Relaxed structures: amorphous Zn77Ge13Si10 oxide

A learned potential made each cell by melting and quenching, and DFT then relaxed it at 0 K.

A cell of the glass, with its volume free (Ge6O54Si4Zn34), relaxed in r2SCAN+rVV10:
98
Lattice="10.5807 0 0 0 10.5807 0 0 0 10.5807" pbc="T T T"
O 3.548 4.576 0.093
O 6.111 3.677 0.393
Zn 9.049 7.354 0.392
Ge 6.133 1.813 0.485
Zn 6.27 8.278 0.515
Zn 9.011 0.27 0.59
Zn 10.224 3.352 0.65
O 2.238 10.332 0.71
Zn 3.012 2.858 0.805
O 4.494 1.544 1.03
O 7.304 6.838 1.32
O 7.352 1.067 1.496
Zn 7.316 4.801 1.524
Zn 1.604 7.608 1.527
O 1.276 2.786 1.691
O 9.172 4.56 1.673
O 10.184 7.74 2.032
O 5.377 9.283 1.955
Zn 3.823 10.47 1.979
Zn 1.18 0.912 2.094
O 10.072 0.024 2.253
O 1.387 5.697 2.639
Zn 10.087 5.769 2.81
O 4.138 6.067 2.869
Zn 4.673 7.873 2.998
O 2.656 8.387 2.957
Zn 6.754 10.529 2.975
O 7.919 8.914 3.102
Ge 9.654 9.095 3.053
Zn 1.824 3.895 3.185
O 6.38 4.671 3.227
Zn 7.556 6.914 3.255
O 2.669 0.663 3.38
O 3.805 3.495 3.372
Si 4.815 4.76 3.581
Zn 2.476 6.62 3.9
O 5.522 1.042 4.167
Zn 1.792 9.698 4.195
O 9.076 6.326 4.402
Zn 3.741 1.875 4.541
O 6.109 7.368 4.585
O 10.448 9.081 4.637
O 7.851 0.062 5.002
O 1.3 3.715 5.06
O 4.707 5.147 5.211
O 9.345 2.881 5.418
Zn 8.777 4.653 5.361
O 0.675 1.04 5.455
Zn 7.067 8.808 5.606
Ge 6.401 0.828 5.669
Si 5.841 6.193 5.728
O 2.154 6.723 5.736
Si 0.305 2.613 5.777
Zn 9.602 0.05 5.855
O 2.674 9.467 5.896
Zn 9.702 7.338 6.12
O 7.114 5.292 6.192
Zn 1.355 5.116 6.496
O 5.765 10.005 6.549
O 3.55 1.888 6.571
Zn 2.177 0.544 6.736
O 6.532 2.105 6.82
Ge 2.128 8.106 6.841
O 10.038 5.438 6.952
O 8.151 8.107 6.994
O 5.427 6.996 7.063
O 0.723 2.763 7.369
Zn 6.553 3.943 7.433
O 0.46 8.137 7.368
O 9.123 0.422 7.718
Zn 2.742 3.143 7.909
O 2.554 5.061 8.026
Zn 5.031 1.559 8.08
Zn 4.933 9.09 8.083
Zn 4.026 6.256 8.195
O 3.227 8.035 8.207
O 8.219 3.81 8.448
Zn 7.033 6.952 8.411
Zn 8.221 9.442 8.494
Zn 8.187 1.892 8.602
O 4.967 3.593 8.577
Ge 9.504 5.002 8.609
O 1.373 10.441 8.553
Zn 0.132 1.441 8.672
O 4.16 0.068 8.973
O 8.695 6.407 9.294
Zn 0.456 8.674 9.272
O 6.487 8.686 9.266
O 6.544 1.318 9.454
O 2.381 2.132 9.604
O 5.51 5.955 9.557
Ge 2.633 0.386 9.713
O 0.202 4.472 9.67
Zn 1.852 5.508 9.851
Si 5.019 4.474 9.976
O 9.305 9.181 10.148
O 9.621 1.805 10.201
O 1.255 7.258 10.321

A cell of the glass, with its volume free (Ge6O57Si5Zn35), relaxed in r2SCAN+rVV10:
103
Lattice="10.625 0 0 0 10.625 0 0 0 10.625" pbc="T T T"
O 9.2 0.696 0.034
Zn 4.511 1.338 0.169
Zn 6.279 5.356 0.334
Zn 1.692 4.462 0.501
O 6.391 1.515 0.764
O 8.474 3.238 0.874
O 2.83 5.976 0.879
O 1.164 0.181 1.041
Zn 8.851 7.327 1.066
Zn 6.076 8.658 1.097
Zn 2.429 9.256 1.137
O 0.644 2.846 1.197
O 3.277 2.572 1.326
O 6.971 6.99 1.441
O 3.934 10.486 1.471
Zn 9.936 10.426 1.667
Ge 1.863 1.641 1.766
O 9.723 5.741 1.813
O 5.605 4.443 1.999
Zn 6.445 2.739 2.343
Si 2.857 6.512 2.407
O 9.346 8.757 2.398
Zn 9.606 2.807 2.477
O 1.941 7.892 2.47
O 6.392 9.843 2.576
O 4.375 6.974 2.832
Zn 3.953 3.683 2.872
Ge 4.896 0.1 2.956
Zn 6.177 6.064 2.986
O 2.34 5.199 3.214
O 10.071 0.962 3.337
O 5.049 1.759 3.411
O 2.021 1.143 3.48
O 7.885 2.533 3.543
Ge 9.545 5.484 3.526
Zn 0.36 8.272 3.515
Zn 7.714 8.791 3.588
O 10.286 3.953 3.92
O 7.796 5.41 4.063
O 4.187 9.837 4.32
Si 0.706 0.68 4.377
Zn 8.255 0.933 4.419
O 10.259 6.765 4.51
Zn 4.448 7.923 4.522
O 4.054 4.051 4.808
O 6.397 7.758 4.771
O 0.631 9.729 4.823
O 8.305 9.842 5.129
Zn 7.628 3.644 5.159
Zn 2.385 5.121 5.168
O 2.858 7.106 5.375
Zn 3.403 0.185 5.693
O 0.789 1.573 5.709
Zn 10.359 3.338 5.812
Zn 7.418 6.401 5.778
O 8.745 2.088 6.095
Si 4.614 3.309 6.111
O 6.172 3.015 6.213
Zn 9.872 9.294 6.341
Zn 6.902 9.046 6.373
O 3.802 1.873 6.507
O 9.102 4.761 6.5
Zn 10.053 6.428 6.465
O 1.39 4.173 6.567
O 8.559 7.777 6.896
Ge 2.37 7.852 6.886
O 2.755 9.56 6.997
O 6.635 0.298 7.089
Zn 1.892 2.272 7.232
O 0.629 7.738 7.287
Ge 8.156 1.125 7.407
O 4.157 4.267 7.375
O 6.761 5.702 7.398
Zn 5.07 6.356 7.837
O 5.712 8.371 7.83
Zn 5.257 1.331 7.941
O 9.363 10.55 7.861
O 3.197 6.845 8.052
Zn 8.135 4.219 8.16
Zn 0.864 4.59 8.38
Zn 7.952 6.948 8.61
O 1.637 1.241 8.793
O 7.605 2.185 8.789
Zn 2.437 10.181 8.885
O 9.994 3.396 8.971
Si 4.049 4.007 9.012
O 4.469 10.52 9.112
Si 5.455 9.199 9.213
O 4.801 2.608 9.312
O 2.487 3.931 9.38
Zn 0.465 7.56 9.471
Zn 8.712 9.723 9.492
O 4.808 5.305 9.648
Zn 0.173 1.85 9.809
O 7.859 5.379 9.789
O 0.477 5.696 9.917
O 9.235 7.95 9.882
Zn 3.294 7.006 9.989
O 1.973 8.637 9.965
O 6.844 9.628 9.952
O 4.798 8.192 10.324
Ge 7.856 1.897 10.558
Zn 9.518 4.702 10.589

A cell of the glass, with its volume free (Ge6O55Si4Zn35), relaxed in r2SCAN+rVV10:
100
Lattice="10.6322 0 0 0 10.6322 0 0 0 10.6322" pbc="T T T"
Zn 4.295 6.629 0.105
O 6.875 3.234 0.175
Ge 10.233 7.67 0.222
Zn 0.591 4.596 0.348
O 6.308 7.138 0.342
Zn 2.692 8.905 0.277
Zn 1.137 1.375 0.578
O 4.554 1.829 0.602
O 1.941 3.117 0.606
Zn 8.541 3.791 0.696
O 9.094 8.919 0.654
O 2.582 0.088 0.828
Zn 6.86 9.49 1.342
Zn 5.392 3.469 1.442
O 0.265 6.486 1.396
Si 3.918 0.699 1.586
O 3.437 7.644 1.676
Zn 9.815 10.436 1.716
O 5.008 10.131 1.788
O 10.141 3.909 1.931
O 7.777 5.101 2.117
Zn 6.39 6.381 2.183
Zn 1.901 6.857 2.443
O 0.242 1.295 2.493
O 4.982 5.091 2.63
Zn 9.47 5.78 2.653
O 0.632 9.4 2.838
O 6.527 8.152 2.918
O 8.047 10.256 2.921
Zn 4.507 8.681 3.044
O 3.353 1.167 3.07
O 5.971 2.496 3.076
Ge 10.266 2.763 3.282
O 2.381 5.172 3.293
O 9.224 7.677 3.329
Zn 7.15 3.934 3.57
Zn 1.649 0.435 3.694
Zn 7.247 1.189 3.714
O 8.646 2.563 3.933
Si 3.911 5.113 3.854
Si 10.58 8.468 3.966
Ge 7.894 8.771 3.969
Zn 4.563 1.971 4.443
O 1.111 7.398 4.386
O 0.813 3.013 4.537
O 9.822 5.207 4.479
Zn 1.139 5.148 4.794
O 4.187 6.452 4.774
O 3.962 9.31 4.762
O 4.157 3.876 4.909
O 9.604 9.268 5.028
O 7.033 5.183 5.148
Zn 2.857 7.853 5.322
O 6.225 1.101 5.417
O 7.11 8.705 5.546
O 1.068 0.186 5.567
Ge 8.674 5.163 5.789
Zn 5.503 9.922 5.779
Zn 5.402 5.545 6.101
O 3.235 1.587 6.3
Zn 0.189 3.236 6.375
Zn 9.875 10.587 6.482
O 1.562 4.698 6.617
Zn 3.223 3.616 6.736
Si 1.865 0.839 6.842
O 8.932 3.686 6.762
Zn 7.303 1.844 6.899
O 9.126 6.367 6.972
Zn 8.353 8.153 6.986
O 2.286 7.663 7.18
O 0.808 1.873 7.551
O 4.391 5.128 7.611
O 8.786 0.985 7.713
O 5.04 10.138 7.685
Zn 4.433 1.331 7.943
Zn 2.481 5.899 7.909
Zn 3.55 8.94 7.889
O 9.732 9.169 7.931
O 2.146 10.334 7.97
Zn 0.899 8.701 8.114
O 6.052 2.329 8.288
Zn 9.13 4.941 8.46
O 7.148 8.151 8.543
O 3.287 2.784 8.651
O 7.176 5.327 8.741
Zn 10.003 2.007 8.944
Zn 5.685 4.136 8.938
Zn 5.756 9.288 9.313
Zn 8.839 10.178 9.399
Ge 7.375 6.81 9.623
O 2.029 5.272 9.692
O 4.085 8.276 9.657
O 9.851 3.774 9.769
Ge 3.007 3.792 10.028
O 9.141 6.565 9.967
O 1.028 8.253 10.043
Zn 6.339 1.556 10.159
O 7.028 10.416 10.263
O 10.085 0.758 10.475
O 4.49 4.665 10.543

A cell of the glass, with its volume free (Ge5O54Si5Zn34), relaxed in r2SCAN+rVV10:
98
Lattice="10.5566 0 0 0 10.5566 0 0 0 10.5566" pbc="T T T"
O 3.455 1.553 0.157
Zn 1.862 6.094 0.207
Si 9.271 3.311 0.475
O 3.582 7.137 0.776
O 0.233 3.545 0.956
Zn 9.931 7.924 1.146
O 2.658 4.517 1.183
O 6.874 0.356 1.323
Zn 5.122 0.959 1.297
Zn 6.375 3.648 1.658
Zn 6.703 6.898 1.742
Ge 3.831 8.763 1.669
O 8.275 3.359 1.786
O 0.664 1.003 1.896
Zn 2.507 1.515 1.928
Zn 4.114 5.452 1.98
O 8.22 7.934 2.19
O 0.712 6.428 2.43
O 3.738 10.501 2.359
Zn 1.092 4.416 2.488
O 5.37 8.316 2.478
O 5.974 5.347 2.567
Zn 7.199 9.59 2.581
O 5.242 2.422 2.683
O 10.432 8.999 2.829
O 2.475 8.469 2.854
Ge 0.05 0.095 3.251
O 2.733 2.755 3.417
Si 1.826 7.072 3.407
Zn 8.933 2.791 3.534
O 3.052 6.023 3.582
O 9.173 0.884 3.894
Zn 9.23 7.87 3.903
Si 4.292 2.693 3.986
O 0.153 3.687 4.077
Zn 2.994 10.063 4.153
Zn 6.848 5.148 4.413
Zn 5.552 8.104 4.452
O 6.933 9.628 4.521
O 1.261 0.298 4.605
Zn 1.375 2.395 4.81
O 8.583 6.327 4.817
O 4.783 3.931 4.858
O 1.226 7.405 4.906
O 4.165 1.388 5.009
O 8.008 3.705 4.984
Zn 5.549 0.104 5.22
Zn 4.012 5.641 5.211
Zn 9.746 4.835 5.32
O 4.089 9.08 5.332
O 5.764 6.474 5.394
Zn 8.494 0.043 5.59
O 9.479 8.936 5.675
Zn 0.613 9.739 6.281
O 2.623 5.889 6.531
Si 1.349 6.883 6.461
Zn 8.879 7.313 6.512
O 7.537 1.307 6.74
O 1.853 2.589 6.683
Zn 7.98 3.219 6.856
O 10.541 6.072 6.861
Zn 3.645 1.528 7.022
O 10.279 0.647 7.1
O 5.28 0.186 7.177
Zn 6.169 6.497 7.27
Zn 3.993 9.013 7.265
O 1.4 8.261 7.372
O 9.859 3.482 7.466
Zn 2.606 4.304 7.612
Ge 0.4 2.115 7.71
O 6.648 4.406 7.834
Si 6.629 0.649 7.924
O 4.694 7.441 8.024
O 4.079 3.144 8.09
O 7.931 6.892 8.07
O 2.95 10.526 8.069
O 7.298 10.014 8.74
Zn 10.318 5.243 8.805
Ge 5.601 3.405 8.884
O 6.313 1.797 9.065
O 1.642 4.832 9.143
Zn 0.589 8.552 9.209
O 1.169 1.831 9.276
Zn 7.969 8.317 9.412
Zn 7.326 5.508 9.585
Ge 3 0.061 9.812
Zn 4.834 7.583 9.864
O 8.892 4.523 9.992
O 0.204 6.93 10.172
O 9.465 9.364 10.229
O 9.155 1.853 10.295
Zn 7.984 0.333 10.391
Zn 1.923 3.303 10.362
O 5.764 4.229 10.412
O 6.667 7.157 10.388
O 1.577 9.782 10.387
O 4.282 9.508 10.531
Zn 0.11 0.584 10.552

A cell of the glass, with its volume free (Ge6O57Si5Zn35), relaxed in r2SCAN+rVV10:
103
Lattice="10.7171 0 0 0 10.7171 0 0 0 10.7171" pbc="T T T"
O 5.212 7.098 0.012
Zn 10.14 1.645 0.25
Ge 8.866 7.381 0.188
O 10.553 7.84 0.248
O 2.762 7.976 0.168
Zn 5.914 8.963 0.306
O 7.041 0.555 0.387
O 3.565 0.114 0.696
O 3.294 5.306 0.724
Si 3.784 6.857 0.781
Si 2.228 1.072 0.859
Ge 6.57 3.849 1.449
O 2.658 2.528 1.513
O 5.487 2.446 1.605
Zn 0.277 9.134 1.619
O 1.257 0.138 1.812
O 8.386 6.997 1.821
O 0.202 4.921 2.031
O 9.131 9.71 2.035
O 9.834 1.87 2.073
Zn 2.009 4.599 2.059
Zn 3.917 9.386 2.205
O 5.89 9.445 2.179
Zn 6.16 0.683 2.41
O 5.836 5.16 2.369
O 3.765 7.338 2.351
O 7.891 3.845 2.608
Ge 9.217 0.473 2.933
Zn 10.096 6.446 2.859
Zn 9.822 3.639 2.953
Zn 7.442 8.373 3.022
Zn 4.06 2.725 3.061
O 0.61 7.957 3.253
O 7.661 0.852 3.621
O 3.153 4.347 3.646
Zn 4.46 5.976 3.616
Zn 1.572 0.333 3.725
Ge 7.227 5.264 3.737
O 3.012 9.755 3.857
O 5.065 1.428 4.08
O 6.421 6.865 4.061
O 8.916 5.549 4.194
Zn 2.351 7.883 4.168
O 10.387 0.169 4.303
Zn 10.188 8.816 4.612
O 8.32 8.824 4.73
O 10.484 3.362 4.765
Zn 1.683 3.755 4.86
O 2.059 1.722 5.009
O 6.479 4.238 5.011
Zn 4.367 10.603 5.017
O 3.893 7.157 5.133
Zn 6.542 2.27 5.177
Zn 7.665 10.436 5.446
Zn 10.098 1.7 5.635
Zn 5.84 7.842 5.63
Zn 9.353 4.615 6
O 0.859 8.246 6.035
O 5.853 9.759 5.973
O 8.216 1.48 6.067
O 1.977 5.118 6.224
Si 2.158 1.164 6.544
Zn 3.69 5.915 6.609
O 9.434 6.526 6.566
O 3.061 10.54 6.577
Zn 6.428 4.949 6.881
O 5.493 1.8 7.095
Si 10.541 7.551 7.094
Zn 2.576 8.731 7.133
O 0.625 1.014 7.174
O 6.345 6.909 7.347
O 2.863 2.363 7.382
O 10.611 3.884 7.415
O 4.63 4.344 7.372
O 7.96 4.046 7.504
Si 4.402 2.792 7.772
Ge 1.192 4.967 7.775
Zn 5.724 10.602 7.751
Zn 8.176 2.115 7.898
Zn 8.132 7.231 7.937
O 9.678 8.686 7.882
O 3.386 7.233 7.976
O 0.683 6.638 8.205
O 7.552 0.294 8.438
Zn 0.052 10.257 8.471
Zn 0.579 2.553 8.758
Zn 5.087 7.479 8.775
O 1.706 9.39 8.806
O 1.775 4.214 9.229
O 5.113 9.494 9.229
O 4.439 2.578 9.406
Zn 8.518 4.334 9.403
O 9.415 2.593 9.466
O 8.605 6.238 9.609
Zn 1.313 7.65 9.717
Zn 3.281 9.702 9.822
Ge 8.11 10.431 9.99
O 9.825 10.609 10.126
O 1.393 1.451 10.233
O 7.756 8.676 10.228
Zn 5.936 1.915 10.355
Zn 3.203 3.682 10.404
O 6.922 3.754 10.474
